Relaxed structures: amorphous SiO2/HfO2 with an oxide layer of 50% Ga and 50% P

Each slab has the added oxide between SiO2 below and HfO2 above. Learned potentials melted, quenched and relaxed it. DFT then relaxed only its middle, for up to 12 steps.

A slab (Ga4Hf24O112P4Si24), relaxed in r2SCAN:
168
Lattice="10.5 0 0 0 10.5 0 0 0 30" pbc="T T F"
O 0.84 8.941 5.438
O 9.098 7.178 5.68
O 3.725 9.862 5.701
O 5.346 7.885 5.757
O 8.989 4.465 5.942
O 6.382 10.398 5.891
O 1.665 0.791 6.005
O 8.192 1.866 6.097
O 4.191 5.452 6.133
Si 2.143 9.735 6.142
O 2.261 3.598 6.169
O 6.791 5.821 6.157
Si 9.937 8.491 6.217
Si 5.168 9.394 6.324
O 8.937 9.77 6.306
Si 8.383 5.905 6.427
Si 7.77 0.373 6.605
Si 5.375 6.476 6.555
Si 1.586 2.216 6.767
Si 9.028 3.075 6.794
O 0.037 2.566 6.973
Si 2.922 4.879 6.961
O 1.899 6.135 7.2
O 2.336 8.826 7.503
O 10.449 7.977 7.671
Si 1.474 7.513 7.98
O 5.347 9.317 7.953
O 8.534 5.994 8.052
O 7.542 0.557 8.201
O 2.355 1.893 8.153
O 5.153 6.781 8.152
O 8.458 3.424 8.292
O 3.437 4.273 8.392
Si 5.214 8.133 9.068
Si 2.932 2.97 9.207
Si 8.52 4.809 9.162
O 1.63 7.185 9.531
Si 8.126 0.546 9.694
O 9.766 0.748 9.661
O 7.075 5.045 10.016
O 3.933 8.383 10.009
O 4.048 2.227 10.122
O 1.832 3.611 10.209
O 6.365 7.58 10.15
O 9.624 4.798 10.338
O 7.761 9.625 10.32
O 7.456 1.725 10.584
O 1.218 9.633 10.585
Si 1.087 8.029 10.79
Si 0.208 0.363 10.926
Si 6.238 6.126 10.899
O 10.076 7.645 11.044
O 4.601 6.098 11.209
Si 3.893 7.564 11.418
O 1.089 1.55 11.464
Ga 8.785 8.817 11.534
Si 4.321 2.178 11.733
Si 1.607 3.043 11.71
Si 9.561 4.507 11.946
O 2.289 7.598 11.927
Si 7.208 2.394 12.027
O 5.693 2.997 12.034
O 9.662 10.399 12.099
O 4.481 0.643 12.24
O 8.36 3.496 12.27
O 0.507 3.979 12.426
O 3.05 2.919 12.456
O 6.826 6.018 12.462
O 4.707 8.432 12.491
O 9.264 5.841 12.85
O 8.009 8.074 12.986
O 7.291 1.393 13.274
P 7.991 6.601 13.349
Si 4.496 9.862 13.255
O 0.2 8.616 13.844
Ga 1.925 8.354 13.89
O 3.086 9.731 14.011
Ga 10.048 10.284 14.018
O 0.721 1.103 14.212
O 5.778 9.968 14.237
Si 7.083 0.409 14.53
O 7.88 6.41 14.836
O 2.24 6.859 14.852
O 8.453 10.199 14.859
Hf 1.853 1.451 15.755
O 6.529 1.171 15.881
O 2.146 3.343 15.963
O 0.257 5.797 16.024
P 1.561 6.648 16.221
O 3.641 0.868 16.309
O 7.99 4.077 16.317
Hf 8.884 5.82 16.673
Ga 5.111 0.046 16.802
O 1.176 7.959 16.896
O 5.04 3.741 16.958
O 2.61 5.881 17.033
O 0.53 1.036 17.123
Hf 6.719 2.849 17.062
O 5.147 8.835 17.228
Hf 3.189 4.021 17.467
O 9.205 7.255 18.044
O 5.869 1.154 18.315
O 9.29 4.811 18.532
O 6.776 6.395 18.624
O 2.3 2.551 18.684
O 7.675 2.881 18.834
Hf 5.774 8.09 18.925
Hf 0.378 8.18 18.894
O 7.286 9.371 18.852
O 1.854 9.753 18.905
Hf 0.748 1.089 19.026
O 1.179 6.424 19.177
P 8.854 3.632 19.453
O 3.685 4.66 19.484
O 9.896 10.202 19.504
O 9.988 2.661 19.716
P 5.66 0.961 19.831
Hf 8.275 6.43 19.941
O 4.851 10.147 19.943
O 3.998 7.732 19.969
O 4.846 2.13 20.345
Hf 2.638 6.192 20.404
Hf 2.987 2.967 20.518
O 9.523 7.891 20.486
Hf 2.959 9.52 20.513
Hf 8.291 9.563 20.466
O 6.9 0.801 20.747
O 8.318 4.459 20.652
O 2.014 1.022 20.859
O 6.96 7.869 20.894
O 1.679 8.069 21.017
O 1.744 4.438 21.08
O 2.945 2.713 22.634
O 8.193 2.725 22.625
O 2.947 6.219 22.632
O 8.197 6.211 22.625
O 2.943 9.716 22.633
O 8.191 9.712 22.624
O 0.419 2.718 22.819
O 5.667 2.718 22.82
O 0.422 6.219 22.824
O 5.67 6.216 22.818
O 0.417 9.718 22.819
O 5.665 9.718 22.82
Hf 1.536 0.967 23.115
Hf 6.783 0.967 23.108
Hf 1.539 4.467 23.116
Hf 6.79 4.467 23.11
Hf 1.538 7.968 23.117
Hf 6.785 7.967 23.107
Hf 4.204 2.715 24.215
Hf 9.451 2.717 24.209
Hf 4.207 6.215 24.213
Hf 9.451 6.215 24.211
Hf 4.201 9.715 24.216
Hf 9.45 9.715 24.208
O 0.1 0.967 24.637
O 2.91 0.966 24.587
O 5.353 0.967 24.64
O 8.16 0.968 24.573
O 0.104 4.465 24.639
O 2.915 4.468 24.585
O 5.357 4.466 24.638
O 8.162 4.469 24.586
O 0.101 7.968 24.641
O 2.913 7.968 24.589
O 5.355 7.965 24.637
O 8.161 7.964 24.577

A slab (Ga4Hf24O112P4Si24), relaxed in r2SCAN:
168
Lattice="10.5 0 0 0 10.5 0 0 0 30" pbc="T T F"
O 9.739 0.756 5.484
O 1.187 9.284 5.613
O 9.006 8.667 5.811
O 8.738 3.546 5.911
O 8.251 6.157 5.895
Si 10.173 9.781 6.07
O 3.973 8.956 6.213
O 6.047 0.08 6.329
O 2.245 6.961 6.27
Si 9.345 2.083 6.394
O 5.645 2.652 6.42
O 3.972 4.904 6.42
O 6.487 8.022 6.482
Si 2.411 8.58 6.485
Si 8.047 7.609 6.609
Si 8.325 4.835 6.832
O 3.032 2.526 6.938
Si 5.438 9.182 6.888
Si 6.451 1.424 7.132
O 0.265 2.458 7.06
Si 4.377 3.445 7.052
Si 2.793 5.747 7.199
O 8.058 1.578 7.255
Si 1.647 2.975 7.693
O 1.712 4.614 7.671
O 6.914 4.845 7.679
O 10.213 9.863 7.691
O 9.506 5.06 7.945
O 2.159 9.079 8.021
O 8.411 7.379 8.217
O 3.34 6.514 8.511
O 5.422 9.258 8.531
O 4.755 3.789 8.612
O 0.404 7.352 8.614
Si 0.667 8.96 8.635
O 5.941 1.275 8.665
Si 9.608 6.411 8.843
O 1.731 2.239 9.122
Si 6.05 4.673 9.06
Si 6.062 10.381 9.518
O 5.484 6.008 9.808
Si 3.924 6.494 10.011
O 0.489 9.477 10.108
O 6.936 3.824 10.196
O 7.435 9.781 10.177
O 9.147 6.259 10.371
Si 2.034 1.653 10.571
O 2.95 0.281 10.653
O 5.377 0.474 10.835
O 3.648 7.909 10.786
O 3.101 5.384 10.884
O 8.052 1.504 11.136
O 9.433 3.791 11.076
Si 7.966 3.089 11.234
O 3.254 2.525 11.278
Si 4.096 1.132 11.51
O 0.75 1.2 11.462
Si 9.633 5.322 11.582
Si 0.483 10.072 11.595
Si 7.941 10.44 11.607
O 0.645 5.753 11.799
O 9.427 9.933 12.091
Si 2.193 5.606 12.197
Si 3.08 8.364 12.283
O 1.664 9.234 12.38
O 7.652 3.288 12.846
O 6.877 10.143 12.809
O 8.7 5.524 12.922
O 2.689 6.931 12.973
O 4.351 9.026 13.047
O 4.532 1.062 13.055
O 2.179 4.289 13.152
Si 5.383 10.226 13.518
P 8.089 4.393 13.88
O 6.829 4.804 14.543
P 2.528 4.274 14.67
O 3.989 4.645 14.721
O 9.224 3.95 14.808
O 5.591 10.332 15.092
O 2.303 2.878 15.212
O 1.518 5.211 15.364
O 2.317 0.453 15.669
O 10.418 10.257 15.836
O 9.215 6.548 15.978
O 7.901 8.691 16.043
O 6.6 6.651 16.07
Hf 5.351 5.016 16.205
O 6.128 2.89 16.346
Ga 5.767 1.068 16.353
P 1.345 10.051 16.379
Hf 10.333 4.881 16.521
P 7.925 7.228 16.474
O 1.726 8.577 16.47
O 3.968 6.421 16.658
Ga 8.854 10.055 16.77
O 7.65 0.945 16.982
Hf 2.52 2.12 17.099
Ga 7.657 2.799 17.387
O 3.725 3.761 17.445
O 4.297 0.909 17.525
O 8.579 4.437 17.474
O 0.711 3.188 17.6
Hf 2.672 7.256 17.743
O 1.405 0.168 17.847
O 0.853 5.89 18.048
O 7.939 7.082 18.042
O 5.93 4.847 18.177
O 9.352 9.334 18.359
O 3.911 8.734 18.651
O 7.841 2.97 19.218
Hf 7.573 5.235 19.221
O 2.69 2.288 19.26
Hf 4.082 4.027 19.377
O 3.69 6.17 19.36
Hf 4.076 0.319 19.465
O 1.342 7.97 19.456
Hf 0.505 9.943 19.631
Hf 0.698 3.074 19.704
O 10.495 1.344 19.821
Hf 8.039 8.4 19.787
O 5.174 1.987 19.887
Hf 0.568 6.258 20.048
O 6.461 7.001 20.019
O 9.179 6.899 20.219
Hf 4.658 7.708 20.182
O 9.745 4.51 20.271
O 2.099 4.588 20.432
O 5.67 9.669 20.364
Ga 6.723 2.59 20.533
O 2.43 10.195 20.48
O 5.975 4.399 20.551
O 9.273 9.692 20.651
O 0.592 3.171 22.128
O 4.116 3.172 22.131
O 7.604 3.169 22.134
O 0.606 8.422 22.126
O 4.126 8.423 22.124
O 7.616 8.42 22.129
O 0.607 0.449 22.319
O 4.112 0.451 22.317
O 7.61 0.451 22.326
O 0.609 5.697 22.326
O 4.114 5.698 22.327
O 7.61 5.7 22.332
Hf 2.359 4.591 22.611
Hf 5.862 4.585 22.62
Hf 9.356 4.585 22.617
Hf 2.361 9.84 22.604
Hf 5.862 9.836 22.607
Hf 9.358 9.835 22.61
Hf 0.603 1.922 23.711
Hf 4.108 1.921 23.712
Hf 7.606 1.922 23.719
Hf 0.612 7.174 23.712
Hf 4.117 7.176 23.711
Hf 7.615 7.176 23.718
O 2.357 0.781 24.129
O 5.854 0.776 24.135
O 9.359 0.776 24.137
O 2.351 3.221 24.078
O 5.856 3.219 24.096
O 9.35 3.219 24.095
O 2.363 6.034 24.135
O 5.861 6.03 24.143
O 9.365 6.029 24.141
O 2.367 8.474 24.075
O 5.867 8.473 24.087
O 9.363 8.472 24.089

A slab (Ga4Hf24O112P4Si24), relaxed in r2SCAN:
168
Lattice="10.5 0 0 0 10.5 0 0 0 29" pbc="T T F"
O 8.508 2.124 5.133
O 8 7.351 5.144
O 0.157 7.94 5.101
O 2.84 7.321 5.184
O 0.565 1.267 5.288
O 5.411 6.386 5.348
O 2.162 9.77 5.298
O 5.884 2.443 5.373
O 3.276 1.653 5.504
O 7.429 4.682 5.502
O 9.048 9.944 5.499
Si 1.643 8.293 5.681
Si 9.534 1 5.766
Si 7.337 3.072 5.807
Si 6.974 6.236 5.82
Si 9.2 8.319 5.75
Si 1.981 0.748 5.913
Si 3.934 6.487 6.043
Si 4.66 1.943 6.323
O 3.195 5.057 6.268
O 4.979 0.571 7.138
O 1.437 8.235 7.278
O 9.583 1.3 7.37
O 7.467 2.858 7.415
O 4.41 3.12 7.412
O 7.012 6.582 7.421
O 9.196 7.953 7.353
O 4.149 7.168 7.484
O 1.915 0.639 7.559
Si 3.121 4.091 7.556
O 1.792 3.168 7.688
O 7.395 0.229 7.985
Si 8.22 1.629 8.173
Si 5.835 0.018 8.392
Si 8.152 7.243 8.382
Si 1.863 1.843 8.65
O 3.529 4.936 8.87
Si 1.565 8.267 8.92
O 5.313 9.086 8.861
Si 3.917 6.494 8.954
O 8.912 6.095 9.248
O 2.577 7.161 9.489
O 0.626 1.707 9.639
O 3.172 2.071 9.561
O 0.186 7.853 9.64
O 7.51 8.149 9.556
O 5.526 0.935 9.709
O 8.502 2.046 9.68
O 2.097 9.584 9.759
O 5.186 6.762 9.922
Si 5.97 8.18 10.05
Si 9.974 6.601 10.375
Si 4.283 1.489 10.563
Si 9.83 1.837 10.557
O 0.344 5.326 10.817
O 9.611 0.438 11.338
Si 2.476 9.659 11.358
O 3.442 0.472 11.505
O 5.024 2.648 11.454
O 5.858 8.779 11.538
O 9.96 2.992 11.614
O 9.357 7.15 11.745
O 3.335 8.447 12.006
Si 0.177 4.342 12.106
O 6.702 4.39 12.236
O 1.044 9.655 12.171
O 1.719 4.053 12.489
P 5.574 3.442 12.662
P 10.207 10.364 12.662
Si 4.798 8.56 12.787
O 9.094 9.321 12.998
O 4.344 4.291 13.105
O 9.711 4.848 13.296
Si 9.292 7.704 13.266
Ga 7.932 5.051 13.518
O 5.227 7.257 13.641
Si 2.81 4.002 13.652
O 10.478 0.776 13.768
O 6.066 2.523 13.755
O 7.934 6.93 13.791
O 4.726 9.75 13.872
O 0.095 7.682 14.199
O 2.736 2.655 14.446
O 2.517 5.325 14.557
O 6.885 4.798 15.082
O 2.714 7.685 15.246
Hf 6.29 6.856 15.299
Ga 0.985 8.761 15.378
Ga 3.926 9.291 15.448
O 2.258 10.164 15.363
P 2.92 6.221 15.734
Hf 6.498 2.813 15.812
O 8.437 2.201 15.934
Hf 2.488 1.653 16.127
O 4.737 1.913 16.059
O 4.386 5.981 16.146
O 0.504 1.987 16.163
O 7.747 7.584 16.332
O 5.163 8.377 16.48
P 9.655 2.055 16.887
O 1.985 5.964 16.893
O 0.216 8.563 17.001
O 3.321 0.399 17.599
O 6.086 3.567 17.636
O 9.496 0.782 17.702
O 2.909 3.008 17.715
O 9.707 3.339 17.732
O 6.417 0.836 17.87
Ga 8.146 7.349 18.05
Hf 4.726 1.845 18.187
O 2.839 8.216 18.227
Hf 0.972 7.27 18.306
Hf 4.667 7.349 18.264
O 9.565 6.294 18.514
O 6.58 6.406 18.518
O 4.222 5.62 19.114
Hf 2.729 4.195 19.343
Hf 6.208 4.588 19.35
O 8.151 8.76 19.283
Hf 9.963 4.438 19.388
O 1.29 5.591 19.396
Hf 2.849 9.973 19.371
Hf 9.871 10.263 19.445
O 1.2 0.514 19.486
Hf 6.601 10.267 19.507
O 4.609 0.57 19.784
O 8.041 3.876 19.839
O 4.924 8.538 19.786
O 1.025 3.206 19.936
O 4.639 3.23 19.853
O 0.855 8.518 19.866
O 8.213 0.705 20.076
O 2.855 4.45 21.53
O 6.352 4.457 21.528
O 9.853 4.451 21.526
O 2.856 9.699 21.529
O 6.353 9.706 21.526
O 9.85 9.702 21.527
O 2.853 1.921 21.722
O 6.352 1.929 21.72
O 9.854 1.924 21.722
O 2.853 7.171 21.724
O 6.353 7.179 21.727
O 9.853 7.174 21.717
Hf 1.104 3.038 22.012
Hf 4.602 3.042 22.011
Hf 8.103 3.042 22.009
Hf 1.103 8.288 22.009
Hf 4.601 8.291 22.014
Hf 8.104 8.293 22.01
Hf 2.852 0.452 23.114
Hf 6.352 0.456 23.11
Hf 9.851 0.453 23.112
Hf 2.852 5.702 23.115
Hf 6.352 5.705 23.115
Hf 9.852 5.704 23.109
O 1.102 1.599 23.541
O 4.602 1.601 23.538
O 8.101 1.603 23.535
O 1.103 4.408 23.483
O 4.604 4.41 23.486
O 8.103 4.41 23.483
O 1.1 6.851 23.538
O 4.6 6.851 23.542
O 8.106 6.853 23.537
O 1.101 9.658 23.48
O 4.604 9.66 23.487
O 8.103 9.66 23.485

A slab (Ga4Hf24O112P4Si24), relaxed in r2SCAN:
168
Lattice="10.5 0 0 0 10.5 0 0 0 30" pbc="T T F"
O 2.934 7.616 5.381
O 2.021 5.082 5.534
O 2.283 10.496 5.749
O 10.009 3.853 5.9
O 4.697 5.555 5.939
Si 3.159 6.142 6.065
O 1.854 2.555 6.154
O 7.084 4.106 6.155
Si 1.091 3.98 6.333
Si 2.674 8.983 6.263
O 6.705 0.15 6.513
Si 2.622 1.268 6.733
O 4.266 1.364 6.72
Si 8.585 3.684 6.746
O 9.384 10.019 6.71
Si 6.032 5.204 6.829
O 4.204 9.258 6.84
Si 5.177 0.056 7.12
O 8.49 2.088 7.09
O 6.965 6.523 7.082
O 1.292 8.655 7.094
Si 8.154 0.487 7.241
O 9.471 7.399 7.313
Si 10.236 8.835 7.505
O 2.877 6.383 7.652
O 1.141 4.42 7.899
O 8.774 4.814 7.926
Si 8.352 6.4 7.945
O 2.164 1.002 8.292
O 5.543 4.683 8.303
Si 2.068 5.465 8.715
O 5.476 10.496 8.683
O 8.065 0.122 8.819
O 10.206 9.215 9.086
O 8.269 6.888 9.499
O 3.295 4.711 9.583
O 1.243 6.47 9.635
Si 4.92 4.513 9.77
Si 2.118 1.209 9.921
Si 9.159 10.211 9.889
Si 4.901 10.433 10.207
O 3.638 0.934 10.329
O 9.364 1.243 10.434
O 5.471 3.134 10.444
O 1.676 2.663 10.527
O 1.15 0.101 10.691
O 5.613 5.641 10.697
Si 8.669 7.539 10.938
O 4.435 9.014 10.862
O 8.618 9.175 11.005
O 6.054 0.605 11.117
Si 1.176 6.646 11.25
O 10.123 7.064 11.503
Si 5.981 2.136 11.645
Si 9.173 2.07 11.819
O 1.466 5.165 11.822
O 2.348 7.647 11.793
O 10.109 3.408 11.908
Si 1.253 3.571 11.853
O 7.47 7.1 11.927
O 7.58 2.405 12.069
Si 6.103 6.279 12.08
Si 3.82 8.275 12.213
Si 0.871 0.199 12.305
O 4.846 7.088 12.627
O 4.754 2.188 12.736
O 2.302 0.688 12.795
O 10.077 1.075 12.777
O 0.403 9.237 12.947
O 2.242 3.136 13.09
O 6.465 5.157 13.233
Si 3.267 1.882 13.392
O 3.835 9.175 13.548
P 10.227 9.133 14.347
O 8.742 9.365 14.441
P 7.172 5.09 14.619
O 8.429 5.968 14.674
O 7.441 3.594 14.79
O 3.574 1.325 14.866
O 0.169 7.855 14.996
O 0.448 10.381 15.041
O 6.327 0.285 15.123
Hf 4.512 10.078 15.212
O 9.859 2.258 15.373
O 6.198 5.551 15.707
P 10.45 1.015 16.03
O 5.912 8.379 16.046
O 1.16 5.668 16.096
O 3.394 6.919 16.116
Hf 7.487 9.64 16.18
Ga 8.382 3.055 16.258
Hf 9.746 6.416 16.28
O 9.265 0.41 16.803
O 1.185 1.289 16.803
P 2.486 5.852 16.796
O 3.328 4.58 16.87
O 8.984 4.673 16.892
Hf 5.203 6.744 16.979
O 8.647 7.97 17.066
O 3.824 9.907 17.088
O 4.41 1.927 17.614
Ga 2.766 0.92 17.719
O 7.026 0.068 17.93
O 7.687 2.677 17.918
O 2.308 6.398 18.233
O 10.181 6.266 18.416
O 2.276 2.606 18.629
O 5.247 5.372 18.6
Ga 5.668 1.096 18.681
Hf 3.997 3.714 18.7
O 5.202 7.872 18.713
O 10.044 2.761 18.771
O 2.1 9.901 18.819
Hf 8.726 1.105 18.924
Hf 8.932 4.483 18.971
Ga 3.749 9.024 19.002
O 9.674 9.813 19.032
O 7.717 6.193 19.111
Hf 8.999 7.905 19.103
O 5.363 2.641 19.808
O 4.817 10.369 19.889
Hf 1.383 6.305 20.041
Hf 1.059 2.837 20.163
Hf 6.067 6.598 20.171
O 2.693 4.503 20.287
O 0.257 7.937 20.254
O 7.495 0.715 20.419
O 7.47 8.435 20.423
Hf 0.783 9.994 20.373
O 10.458 4.725 20.484
O 3.114 7.754 20.473
O 2.163 1.138 20.655
O 10.119 1.214 20.686
O 7.908 3.85 20.677
O 5.179 5.161 21.436
Hf 6.184 9.847 21.406
Hf 6.181 3.107 21.624
O 7.55 6.326 21.821
O 5.534 7.85 22.041
O 2.007 9.658 22.04
O 1.643 3.014 22.165
O 1.861 6.274 22.18
O 10.018 9.633 22.163
Hf 3.219 1.022 22.302
Hf 8.858 4.702 22.419
O 9.904 6.492 22.418
Hf 8.825 0.879 22.454
O 4.267 2.84 22.454
Hf 3.161 4.635 22.479
Hf 3.45 8.059 22.488
O 6.847 1.578 22.598
O 9.513 2.798 22.659
O 4.446 9.982 22.726
Hf 8.52 8.001 22.825
O 7.517 9.795 22.823
O 6.949 4.214 23.199
Hf 6.075 6.078 23.278
O 4.08 6.225 23.54
Hf 0.826 9.731 23.753
Hf 0.65 2.847 23.859
Hf 0.764 6.385 23.878
O 2.038 1.063 23.965
O 10.034 0.881 24.147
O 2.119 8.11 24.119
O 2.03 4.489 24.188
O 10.054 4.672 24.2
O 7.351 7.205 24.23
O 10.092 8.142 24.303

A slab (Ga4Hf24O112P4Si24), relaxed in r2SCAN:
168
Lattice="10.5 0 0 0 10.5 0 0 0 30" pbc="T T F"
O 0.076 7.246 5.423
O 2.615 6.814 5.599
O 3.907 4.44 6.004
O 7.717 6.801 5.952
O 5.443 2.107 6.09
O 6.523 4.466 6.141
O 1.752 9.341 6.065
O 3.986 0.092 6.249
O 5.176 6.732 6.242
Si 1.427 7.761 6.175
Si 3.738 6.014 6.432
Si 9.23 7.217 6.352
O 6.92 10.473 6.435
O 9.103 8.836 6.538
Si 5.208 3.607 6.567
Si 6.545 5.991 6.708
Si 5.449 0.635 6.769
Si 2.524 10.424 6.997
O 1.488 1.186 7.223
Si 8.323 10.082 7.206
O 9.348 0.839 7.408
O 10.342 3.313 7.437
O 9.539 5.99 7.397
O 1.266 7.563 7.791
Si 0.108 1.765 7.917
O 3.376 6.123 8.017
O 5.057 3.62 8.183
Si 10.142 4.735 8.217
O 5.37 0.556 8.389
O 6.45 5.825 8.359
O 2.964 9.984 8.516
O 7.96 9.428 8.632
O 1.083 5.178 8.828
Si 2.001 6.512 8.788
Si 5.653 4.68 9.246
Si 4.172 0.146 9.394
O 0.115 1.859 9.544
O 9.169 4.627 9.544
Si 8.679 9.139 10.026
O 10.152 8.459 10.087
O 6.291 3.507 10.238
O 4.709 5.535 10.233
O 2.004 7.228 10.211
O 4.228 1.544 10.305
O 4.494 9.406 10.427
O 8.904 0.103 10.613
O 7.604 8.352 10.947
Si 5.506 2.313 11.043
Si 0.653 7.601 11.039
Si 9.622 4.893 11.088
Si 0.009 2.136 11.163
O 6.614 1.18 11.409
O 0.186 3.732 11.44
O 10.368 6.263 11.391
Si 8.104 0.772 11.84
O 1.135 1.177 11.775
O 8.246 5.113 11.986
Ga 4.512 5.833 11.971
Si 4.234 9.119 12.015
O 9.115 1.995 12.062
O 3.591 7.518 12.23
O 1.152 8.22 12.445
O 3.348 10.408 12.437
O 5.047 2.941 12.454
Si 7.259 8.691 12.499
O 5.682 8.893 12.711
O 3.36 4.863 12.935
Si 2.151 0.902 13.003
O 6.082 5.765 12.986
O 7.983 10.073 12.955
P 7.582 5.845 13.2
O 7.907 7.391 13.266
O 2.749 2.32 13.459
Si 3.887 3.442 13.488
Si 2.308 7.637 13.466
O 1.411 0.259 14.271
O 3.237 8.658 14.252
O 8.126 5.261 14.464
O 1.636 6.629 14.531
O 4.481 3.602 14.996
Ga 2.561 9.913 15.361
O 5.442 8.458 15.71
O 6.88 1.257 15.912
O 3.89 0.484 16.06
O 6.242 6.088 16.204
O 3.905 6.343 16.165
O 9.276 2.194 16.328
Ga 2.043 6.848 16.314
P 5.183 7.182 16.515
O 7.207 3.619 16.576
Hf 8.423 5.534 16.581
P 7.819 2.162 16.739
Hf 5.177 4.282 16.667
O 8.8 7.507 16.678
O 2.115 8.697 16.653
Hf 5.741 10.243 16.708
O 1.938 2.768 16.766
O 10.163 4.793 16.796
Ga 0.222 3.139 17.26
O 7.532 9.545 17.33
Hf 3.169 1.639 17.699
P 8.712 8.647 17.711
O 10.037 9.378 17.73
O 4.91 2.711 17.868
O 5.19 7.578 17.966
O 1.428 6.678 18.064
O 7.724 1.704 18.195
O 4.779 0.033 18.401
O 1.663 0.441 18.43
O 7.763 5.543 18.437
O 4.555 5.056 18.508
Hf 1.415 8.926 18.563
O 0.186 2.84 19.079
O 8.4 8.128 19.121
O 3.211 8.251 19.553
O 3.012 2.483 19.656
Hf 4.442 6.662 19.84
Hf 4.727 3.55 19.896
Hf 1.087 1.48 20.143
Hf 0.913 6.272 20.057
Hf 7.729 6.532 20.095
O 0.492 8.119 20.064
Hf 7.779 1.371 20.188
Hf 4.554 9.681 20.191
O 6.438 2.8 20.324
O 5.811 8.021 20.355
O 6.363 0.105 20.643
O 9.726 0.625 20.574
O 5.997 5.399 20.622
O 2.794 5.505 20.588
O 9.594 5.631 20.576
O 2.738 0.058 20.713
O 0.967 1.494 22.285
O 4.458 1.494 22.284
O 7.964 1.49 22.282
O 0.971 6.742 22.265
O 4.454 6.742 22.267
O 7.964 6.736 22.263
O 0.966 4.212 22.477
O 4.466 4.213 22.477
O 7.965 4.207 22.468
O 0.968 9.466 22.467
O 4.464 9.467 22.467
O 7.966 9.462 22.461
Hf 2.716 0.085 22.765
Hf 6.216 0.08 22.76
Hf 9.717 0.08 22.76
Hf 2.715 5.33 22.756
Hf 6.216 5.324 22.751
Hf 9.716 5.323 22.751
Hf 7.966 7.988 23.847
Hf 0.965 2.743 23.872
Hf 4.465 2.743 23.871
Hf 7.965 2.741 23.868
Hf 0.967 7.99 23.852
Hf 4.464 7.991 23.853
O 2.715 1.447 24.247
O 6.216 1.444 24.237
O 9.715 1.442 24.24
O 2.714 6.697 24.231
O 6.214 6.695 24.218
O 9.717 6.692 24.219
O 2.715 3.892 24.29
O 6.219 3.889 24.29
O 9.712 3.888 24.289
O 2.716 9.14 24.284
O 6.218 9.136 24.279
O 9.714 9.133 24.277
